Relaxed surfaces of YCaGaGeO6 (P21)

Miller indices refer to the conventional cell with roughly a = 5.3 Å, b = 5.4 Å, c = 7.5 Å, beta = 90.1°. A slab's termination, or an adsorbate's site, needn't be the most stable one. Unless it was free, the lattice is the bulk crystal's, which may come from another functional.

A (001) slab (4 Ca, 4 Ga, 4 Ge, 24 O and 4 Y atoms), relaxed in r2SCAN+rVV10 with the first 17 atoms held:
40
Lattice="5.258 0 0 0 5.385 0 0 0 28.7466" pbc="T T F"
Ge 1.298 0.009 11.693
Ga 3.954 2.708 11.714
O 5.013 1.052 11.914
O 0.305 3.802 11.925
O 1.741 0.128 13.49
Ca 1.253 2.446 13.54
Ca 4.004 5.138 13.541
O 3.516 2.82 13.591
O 4.952 1.109 15.156
O 0.244 3.744 15.167
Ga 1.303 0.016 15.368
Ge 3.959 2.702 15.388
O 2.438 1.6 15.807
O 2.882 4.233 15.814
Y 3.886 0.309 17.296
O 4.399 2.578 17.264
Y 1.371 3.002 17.291
O 4.86 1.19 7.592
O 0.312 3.819 7.662
Ga 1.151 0.149 7.913
Ge 4.102 2.796 7.982
O 2.892 4.144 8.246
O 2.43 1.525 8.281
Y 3.836 0.304 9.729
Y 1.421 3.007 9.73
O 4.429 2.572 9.781
O 0.839 5.274 9.815
O 2.384 1.533 11.243
O 2.813 4.285 11.24
O 0.871 5.268 17.327
O 2.349 1.556 18.809
O 2.842 4.311 18.815
Ge 1.282 5.378 19.225
Ga 3.978 2.683 19.266
O 4.973 0.999 19.383
O 0.341 3.757 19.397
Ca 1.42 2.444 20.913
Ca 3.876 5.1 20.913
O 1.618 0.11 21.035
O 3.649 2.811 21.135

A (100) slab (4 Ca, 4 Ga, 4 Ge, 24 O and 4 Y atoms), relaxed in r2SCAN+rVV10:
40
Lattice="5.385 0 0 0 7.5057 0 0 0 25.4344" pbc="T T F"
O 4.448 1.687 7.819
O 4.325 5.823 7.898
Ca 0.056 3.73 8.318
O 2.604 3.803 8.27
Y 0.139 0.023 8.707
Ga 2.922 1.968 8.825
Ge 2.865 5.531 8.886
O 2.439 7.464 8.999
O 1.109 5.387 9.654
O 1.07 2.124 9.776
O 3.738 2.098 10.514
O 3.663 5.409 10.495
O 5.199 0.02 10.912
Ge 0.008 1.917 11.342
Ga 0.025 5.565 11.327
Ca 2.407 3.72 11.386
Y 2.945 0.003 11.472
O 0.12 3.706 11.811
O 1.483 1.465 12.428
O 1.546 6.03 12.493
O 4.238 1.475 12.942
O 4.176 6.04 13.006
O 2.813 3.799 13.624
Ca 5.099 3.785 14.048
Y 0.253 7.502 13.963
Ga 2.718 1.94 14.108
Ge 2.7 5.588 14.093
O 2.507 7.485 14.523
O 0.97 2.096 14.94
O 1.046 5.407 14.92
O 3.762 5.381 15.659
O 3.802 2.118 15.78
O 5.132 0.041 16.436
Ge 0.172 1.974 16.549
Ga 0.23 5.537 16.61
Y 2.831 7.483 16.727
Ca 2.749 3.775 17.116
O 5.297 3.702 17.164
O 1.632 1.682 17.537
O 1.756 5.819 17.615

A (012) slab (8 Ca, 8 Ga, 8 Ge, 48 O and 8 Y atoms), relaxed in r2SCAN+rVV10 with the first 29 atoms held:
80
Lattice="5.258 0 0 0.0003 13.1273 0 0 0 27.3616" pbc="T T F"
Ga 1.303 1.24 11.388
Ge 1.298 7.754 11.449
O 3.516 4.557 11.534
Y 1.371 11.3 11.594
O 4.953 2.259 11.84
O 2.376 9.254 11.975
O 5.013 8.483 12.226
O 2.438 2.289 12.655
Ca 4.005 6.487 12.819
O 0.858 0.016 12.918
Ge 3.959 3.432 12.941
O 1.742 6.824 12.991
Ga 3.954 9.956 13.009
Y 3.886 0.378 13.138
O 0.244 4.414 13.356
O 2.82 11.508 13.554
O 0.305 10.732 13.808
O 2.882 4.445 14.166
O 4.399 2.258 14.41
Ca 1.253 8.697 14.357
Ga 1.303 5.658 14.467
Ge 1.298 12.172 14.528
O 3.516 8.975 14.613
Y 1.371 2.591 14.673
O 4.953 6.676 14.919
O 2.376 0.544 15.054
O 5.013 12.901 15.305
O 2.438 6.707 15.734
Ca 4.005 10.905 15.898
O 1.126 2.329 7.284
O 2.3 8.797 7.808
Ca 1.327 0.264 8.125
O 3.547 0.201 8.496
Ge 1.246 3.471 8.524
O 4.431 6.93 8.471
Y 1.322 6.959 8.536
O 4.998 10.997 8.546
Ga 1.28 10.059 8.551
O 2.273 4.899 8.744
O 4.963 4.032 9.198
O 2.493 11.013 9.586
Ca 3.978 2.02 9.792
Ga 3.997 5.608 9.755
Y 3.836 8.973 9.842
Ge 4.005 12.154 9.769
O 1.763 2.435 9.931
O 0.79 8.777 9.913
O 0.321 0.022 10.21
O 2.753 7.089 10.464
O 0.3 6.304 10.797
O 2.908 0.047 11.129
O 4.442 10.961 11.23
Ca 1.267 4.332 11.337
Ge 3.986 7.838 15.967
Ga 3.91 1.268 16.061
O 0.821 4.425 16.059
Y 3.878 4.718 16.159
O 1.755 11.258 16.159
O 0.237 8.844 16.417
O 2.758 2.787 16.57
O 0.172 2.05 16.923
O 2.919 8.812 17.251
Ca 1.187 0.126 17.504
O 4.468 6.638 17.47
O 3.437 0.189 17.627
Ga 1.342 10.051 17.649
Ge 1.281 3.413 17.725
Y 1.396 7.036 17.702
O 2.307 4.976 18.107
O 5.087 11.159 18.053
O 4.903 4.154 18.574
Ge 3.882 12.148 18.914
O 1.716 2.309 19.026
Ga 3.851 5.585 18.993
O 0.846 8.745 19.007
O 2.632 10.907 19.045
Ca 3.97 2.066 19.132
Y 3.969 8.931 19.192
O 3.276 7.022 19.871
O 4.529 0.059 20.078

A (11-1) slab (8 Ca, 8 Ga, 8 Ge, 48 O and 8 Y atoms), relaxed in r2SCAN+rVV10 with the first 30 atoms held:
80
Lattice="7.5263 0 0 -3.6732 8.3957 0 0 0 28.6751" pbc="T T F"
O 2.686 6.57 11.899
Ga -0.72 2.072 11.994
Ge 3.02 2.097 11.998
O 4.868 2.612 12.074
O -0.378 5.938 12.106
O 3.414 0.386 12.594
Y 1.369 4.748 13.041
Y 5.212 4.717 12.965
O 6.58 0.57 13.186
O -2.57 7.209 13.199
O -0.379 3.325 13.512
Ga -0.646 7.209 13.645
Ge 3.132 7.18 13.633
O 2.688 2.721 13.735
O 3.351 5.322 14.116
O 1.281 6.948 14.106
Ca 1.054 1.183 14.299
Ca 4.731 1.223 14.377
O -1.049 5.563 14.725
O 5.039 3.395 15.106
O -0.987 8.256 15.263
Ge -0.654 3.783 15.362
Ga 3.133 3.758 15.357
O 1.194 4.298 15.437
O 3.474 7.623 15.47
O -0.26 2.072 15.957
Y 1.538 6.402 16.329
Y -2.304 6.434 16.404
O 2.907 2.255 16.549
O 4.956 0.499 16.562
O 0.283 8.119 7.577
Ca 1.026 6.151 7.769
O 6.045 1.861 7.947
O -0.867 4.792 8.587
Ga 2.801 0.296 8.748
Ge 6.824 0.566 8.737
O 1.059 1.002 8.692
O 3.08 4.235 8.769
O 3.019 7.21 8.875
Y 5.057 3.216 9.363
Y 1.354 3.113 9.652
O 3.35 1.658 10.039
O 1.126 5.609 9.971
O -0.996 7.312 9.997
Ge -0.741 5.504 10.245
Ga 3.044 5.501 10.19
O 6.434 0.923 10.466
O 4.904 5.325 10.717
O -0.532 3.615 10.812
Ca 1.047 7.867 10.987
Ca -2.872 7.881 11.066
O 2.591 3.852 11.412
O 1.21 1.673 11.734
O 3.457 5.03 16.897
Ge 3.144 0.444 16.985
Ga 6.871 0.479 17.001
O -0.972 4.411 17.153
O -0.321 6.992 17.441
Ca 4.938 2.874 17.471
O 1.284 0.291 17.553
Ca 1.044 2.91 17.722
O 2.783 7.265 18.093
O 6.573 1.683 18.542
O 1.325 5.014 18.561
O 3.538 0.788 18.829
Ga -0.567 5.506 18.801
Ge 3.294 5.476 18.779
O -2.456 6.07 18.752
O 3.741 3.763 19.206
Y -2.093 8.096 19.744
Y 1.595 7.83 19.892
Ga 3.493 2.21 20.076
Ge -0.867 2.015 20.298
O -0.621 3.735 20.304
O -0.281 6.706 20.292
O 2.84 6.064 20.442
O 1.754 2.119 20.496
O 7.255 0.424 20.785
O 4.999 1.615 20.931
Ca 1.398 4.409 20.866

A (11-2) slab (8 Ca, 8 Ga, 8 Ge, 48 O and 8 Y atoms), relaxed in r2SCAN+rVV10 with the first 32 atoms held:
80
Lattice="7.5263 0 0 0.1797 10.6276 0 0 0 25.6249" pbc="T T F"
O 4.776 4.561 11.035
Ca 4.727 7.158 11.328
Ca 0.879 7.221 11.389
O 1.186 9.512 11.394
O 4.868 10.473 11.423
Ge 2.952 4.671 11.456
Ga 6.701 4.703 11.459
Ga 6.806 9.935 11.517
Ge 3.02 9.96 11.514
Y 5.032 2.124 11.602
Y 1.19 2.177 11.664
O 1.101 4.601 11.978
O 3.171 3.062 12.502
O 6.967 0.977 12.561
O 3.414 8.525 12.62
O 6.36 6.208 12.661
O 2.508 0.474 12.964
O 6.298 3.483 13.003
O 3.295 5.673 13.058
O 6.58 8.887 13.123
O 1.103 7.225 13.692
Ca 1.054 9.821 13.985
Ca 4.731 9.884 14.046
O 4.86 1.548 14.051
O 1.015 2.509 14.08
Ge 6.805 7.335 14.113
Ga 3.028 7.366 14.115
Ga 2.953 1.971 14.174
Ge 6.693 1.996 14.17
Y 1.359 4.787 14.259
Y 5.042 4.841 14.32
O 4.954 7.264 14.635
O 6.471 3.529 7.834
O 2.802 5.596 7.801
O 3.013 0.238 7.919
O 6.656 9.03 7.912
O 0.95 1.89 8.394
Ca 0.992 4.521 8.461
Ca 4.71 4.687 8.626
O 4.963 7.023 8.765
O 1.104 7.749 8.849
Y 1.304 10.019 8.85
Ga 2.832 1.829 8.917
Ge 6.727 2.182 8.912
Ga 2.915 7.053 8.869
Ge 6.729 7.541 8.929
Y 4.981 10.071 8.944
O 4.78 1.915 9.219
O 6.8 0.472 9.727
O 7.09 5.861 9.826
O 3.291 8.886 9.889
O 2.505 3.495 9.961
O 2.399 0.793 10.451
O 6.949 3.018 10.521
O 6.425 8.42 10.487
O 2.749 6.235 10.579
O 3.249 3.633 15.132
O 7.026 5.766 15.108
O 7.135 0.575 15.196
O 2.707 8.851 15.212
O 6.301 3.214 15.672
O 2.593 6.096 15.846
O 7.101 8.399 15.795
O 2.805 0.846 15.985
O 4.968 9.813 16.551
O 1.101 4.22 16.726
O 4.812 5.155 16.748
Ge 3.076 9.773 16.714
Ga 6.95 10.234 16.741
Ge 3.025 4.439 16.759
Ga 6.831 4.822 16.772
Ca 4.802 1.86 16.879
Y 5.167 7.424 16.894
Y 1.245 7.495 17.01
Ca 1.023 1.914 17.082
O 1.297 9.799 17.292
O 6.998 6.413 17.79
O 3.286 8.249 17.751
O 6.608 1.024 17.857
O 3.205 3.151 17.892

A (112) slab (8 Ca, 8 Ga, 8 Ge, 48 O and 8 Y atoms), relaxed in r2SCAN+rVV10 with the first 32 atoms held:
80
Lattice="7.5263 0 0 -0.1793 10.6278 0 0 0 25.6568" pbc="T T F"
O 4.86 6.035 11.026
Ca 4.727 3.443 11.329
O 4.954 0.136 11.427
O 1.103 1.079 11.39
Ca 0.879 3.382 11.391
Ga 2.954 5.91 11.449
Ga 3.028 0.655 11.53
Ge 6.805 0.657 11.499
Ge 6.693 5.914 11.474
Y 5.032 8.482 11.608
Y 1.19 8.42 11.661
O 1.015 6.004 11.986
O 3.172 7.58 12.544
O 6.969 9.681 12.497
O 6.361 4.461 12.612
O 3.414 2.147 12.693
O 6.298 7.078 12.964
O 2.507 10.077 13.032
O 6.581 1.643 13.053
O 3.294 4.862 13.115
O 1.186 3.371 13.682
Ca 4.732 0.718 14.048
Ca 1.054 0.78 13.986
O 4.777 9.043 14.047
Ga 6.807 3.247 14.106
Ge 3.02 3.25 14.131
O 1.101 8.1 14.084
Ge 2.953 8.622 14.156
Ga 6.701 8.619 14.187
Y 1.359 5.819 14.264
Y 5.043 5.757 14.318
O 4.868 3.34 14.643
O 2.772 4.886 7.835
O 6.48 6.971 7.815
O 6.716 1.474 7.907
O 3.028 10.314 7.934
O 1.06 8.709 8.353
Ca 0.941 6.079 8.471
Ca 4.693 5.983 8.637
Y 1.237 0.629 8.828
O 1.178 2.9 8.814
O 4.866 3.627 8.818
Y 5.042 0.539 8.942
Ga 6.72 3.084 8.883
Ge 2.945 3.517 8.92
Ga 6.739 8.402 8.871
Ge 2.8 8.824 8.95
O 4.659 8.708 9.227
O 3.272 1.776 9.749
O 6.819 10.152 9.821
O 2.546 7.168 9.851
O 7.106 4.809 9.976
O 2.393 9.788 10.429
O 6.389 2.114 10.497
O 2.752 4.3 10.539
O 6.955 7.541 10.572
O 7.021 4.868 15.13
O 3.262 7.011 15.084
O 2.688 1.815 15.198
O 7.097 10.112 15.224
O 2.602 4.46 15.736
O 6.303 7.322 15.804
O 2.771 9.683 15.811
O 7.071 2.149 15.902
O 5.067 0.719 16.578
Ge 6.97 0.369 16.728
Ga 3.077 0.77 16.726
Ge 6.812 5.744 16.723
O 4.904 5.403 16.756
Ga 3.063 6.176 16.814
O 1.005 6.315 16.78
Y 5.128 3.128 16.899
Ca 4.756 8.746 16.856
Y 1.311 3.089 16.994
Ca 1.11 8.617 17.114
O 1.192 0.791 17.29
O 3.278 2.378 17.769
O 7.01 4.259 17.757
O 6.616 9.644 17.829
O 3.13 7.608 17.879

A (111) slab (8 Ca, 8 Ga, 8 Ge, 48 O and 8 Y atoms), relaxed in r2SCAN+rVV10 with the first 30 atoms held:
80
Lattice="7.5263 0 0 3.6736 8.3958 0 0 0 28.6741" pbc="T T F"
Ga 3.028 4.63 12.008
Ge 6.805 4.623 11.977
O 4.954 4.105 12.074
O 7.147 0.727 12.18
O 3.414 6.414 12.639
Y 1.369 1.957 13.038
Y 5.212 1.998 12.968
O 6.581 6.05 13.14
O 8.713 7.888 13.19
O 7.148 3.417 13.432
Ga 6.807 7.904 13.631
Ge 10.546 7.915 13.653
O 2.686 3.961 13.815
O 3.351 1.439 14.141
O 4.868 8.163 14.111
Ca 8.58 5.526 14.298
Ca 4.732 5.487 14.376
O 6.477 1.095 14.699
O 4.956 3.302 15.104
O 10.214 6.897 15.193
Ge 3.132 2.937 15.341
O 1.281 2.419 15.437
Ga 6.881 2.944 15.371
O 7.147 7.437 15.543
O 7.267 4.728 16.002
Y 1.538 0.312 16.331
Y 5.222 0.271 16.401
O 2.907 4.364 16.503
O 5.039 6.202 16.553
O 3.475 1.731 16.795
O 3.798 7.04 7.555
Ca 1.035 0.633 7.816
O 5.997 4.899 7.905
O 6.873 2.069 8.547
O 8.707 5.713 8.611
Ga 6.855 6.213 8.693
O 3.088 2.412 8.8
Ge 2.821 6.4 8.782
O 6.783 8.019 9.072
Y 5.164 3.54 9.28
Y 8.832 3.585 9.628
O 3.425 5.09 9.874
O 1.203 1.085 10.015
O 10.226 7.7 9.981
Ge 3.046 1.223 10.211
Ga 6.782 1.2 10.226
O 6.451 5.728 10.517
O 4.846 1.387 10.678
O 7.002 3.152 10.849
Ca 4.787 7.244 11.03
Ca 8.298 7.228 11.062
O 2.597 2.811 11.365
O 8.67 5.02 11.725
O 2.772 0.189 11.84
Ga 3.129 6.241 16.988
Ge 6.868 6.232 17.008
O 6.6 2.281 17.218
Ca 4.947 3.81 17.457
O 10.891 8.128 17.523
O 8.725 6.428 17.556
Ca 8.574 3.766 17.7
O 6.526 7.779 18.047
O 1.318 1.627 18.463
O 6.466 5.133 18.472
O 5.184 0.756 18.754
Ga 3.292 1.283 18.807
Ge 7.027 1.264 18.772
O 3.306 5.833 19.114
O 3.711 3.091 19.185
Y 9.057 7.189 19.719
Y 5.387 7.159 19.854
O 7.041 2.813 19.973
O 7.351 0.116 20.225
Ge 3.485 4.435 20.264
Ga 6.718 4.573 20.259
O 2.854 0.524 20.477
O 7.404 6.2 20.699
Ca 1.329 2.003 21.034
O 5.006 4.992 20.975
O 2.058 4.157 21.16

A (010) slab (4 Ca, 4 Ga, 4 Ge, 24 O and 4 Y atoms), relaxed in r2SCAN+rVV10 with the first 16 atoms held:
40
Lattice="5.258 0 0 0.0003 7.5057 0 0 0 25.6388" pbc="T T F"
Ca 1.253 3.753 11.248
O 4.399 0.029 11.381
Ge 3.96 1.906 11.504
Ga 3.955 5.58 11.51
O 3.517 3.702 11.622
Y 1.371 0.003 11.804
O 0.245 2.126 12.547
O 0.305 5.368 12.604
O 2.882 1.479 13.035
O 2.82 6.02 13.095
Ca 4.005 3.752 13.941
O 0.859 7.477 14.073
Ga 1.304 1.926 14.203
Ge 1.299 5.6 14.196
O 1.742 3.803 14.315
Y 3.887 7.503 14.496
O 2.94 1.686 7.878
O 2.825 5.856 7.895
Ca 3.818 3.742 8.427
O 0.785 7.462 8.717
O 1.515 3.811 8.829
Ga 1.411 1.837 8.892
Ge 1.393 5.68 8.938
Y 3.842 0.03 8.987
O 4.994 5.368 9.79
O 4.969 2.16 9.889
O 2.407 1.509 10.526
O 2.331 5.98 10.495
O 4.928 2.099 15.219
O 4.988 5.415 15.183
O 2.372 6.006 15.812
O 2.41 1.558 15.941
O 4.17 0.035 16.848
Ge 4.061 1.983 16.794
Ca 1.275 3.772 16.778
Ga 4.079 5.501 16.838
O 3.507 3.702 17.079
Y 1.138 7.479 17.177
O 0.242 1.951 17.848
O 0.361 5.587 17.871

A (10-2) slab (8 Ca, 8 Ga, 8 Ge, 48 O and 8 Y atoms), relaxed in r2SCAN+rVV10 with the first 34 atoms held:
80
Lattice="5.385 0 0 0 12.9197 0 0 0 28.4693" pbc="T T F"
Ga 2.708 4.338 11.91
Ca 2.446 7.48 11.908
Y 3.002 1.115 11.979
Ge 2.702 10.756 11.977
O 0.128 7.848 12.233
O 1.052 5.316 12.362
O 3.802 5.77 12.672
O 1.109 11.429 12.743
O 3.744 11.884 13.053
O 2.82 9.351 13.182
Y 0.309 3.165 13.436
Ge 0.009 6.444 13.438
Ca 5.138 9.72 13.506
Ga 0.016 12.862 13.505
O 1.6 1.121 13.806
O 2.578 3.564 13.759
O 4.233 1.486 14.058
O 1.54 7.073 14.411
O 5.271 4.995 14.71
O 4.292 7.438 14.663
Ge 2.702 2.116 15.031
Y 3.002 5.394 15.034
Ga 2.708 8.617 14.965
Ca 2.446 11.759 14.963
O 0.128 12.128 15.287
O 1.052 9.595 15.417
O 3.802 10.05 15.727
O 1.109 2.79 15.797
O 3.744 3.244 16.107
O 2.82 0.711 16.237
Y 0.309 7.445 16.49
Ge 0.009 10.723 16.493
Ca 5.138 1.08 16.561
Ga 0.016 4.222 16.559
O 2.67 7.946 7.613
O 1.58 11.451 8.419
O 4.202 11.677 8.551
Y 2.957 9.908 8.781
Ca 2.388 3.096 8.894
Ge 2.602 6.894 8.952
Ga 2.787 12.809 8.98
O 0.163 3.533 9.107
O 1.182 1.048 9.286
O 2.907 5.227 9.455
O 3.764 1.446 9.602
O 1.074 7.159 9.823
O 3.818 7.675 10.032
Ge 0.003 2.137 10.213
Y 0.283 11.878 10.159
Ca 5.144 5.32 10.348
Ga 0.011 8.592 10.569
O 1.589 9.725 10.662
O 2.586 12.202 10.818
O 4.263 10.129 10.926
O 1.599 2.885 11.318
O 4.277 3.272 11.54
O 5.282 0.81 11.628
O 2.589 7.749 16.841
O 1.584 5.288 16.929
O 4.291 5.675 17.151
O 1.571 11.35 17.543
O 5.279 9.277 17.652
O 4.281 11.754 17.808
Ga 2.703 12.887 17.9
Ca 2.451 3.239 18.122
Ge 2.696 6.422 18.256
Y 2.975 9.601 18.31
O 1.125 0.885 18.437
O 3.767 1.4 18.647
O 1.072 7.113 18.867
O 0.215 3.333 19.014
O 3.875 7.512 19.183
O 2.855 5.026 19.362
Ge 5.295 1.666 19.517
Ga 0.095 8.67 19.49
Ca 5.08 5.463 19.575
Y 0.264 11.571 19.688
O 1.509 9.802 19.918
O 4.273 10.028 20.05
O 5.363 0.614 20.856
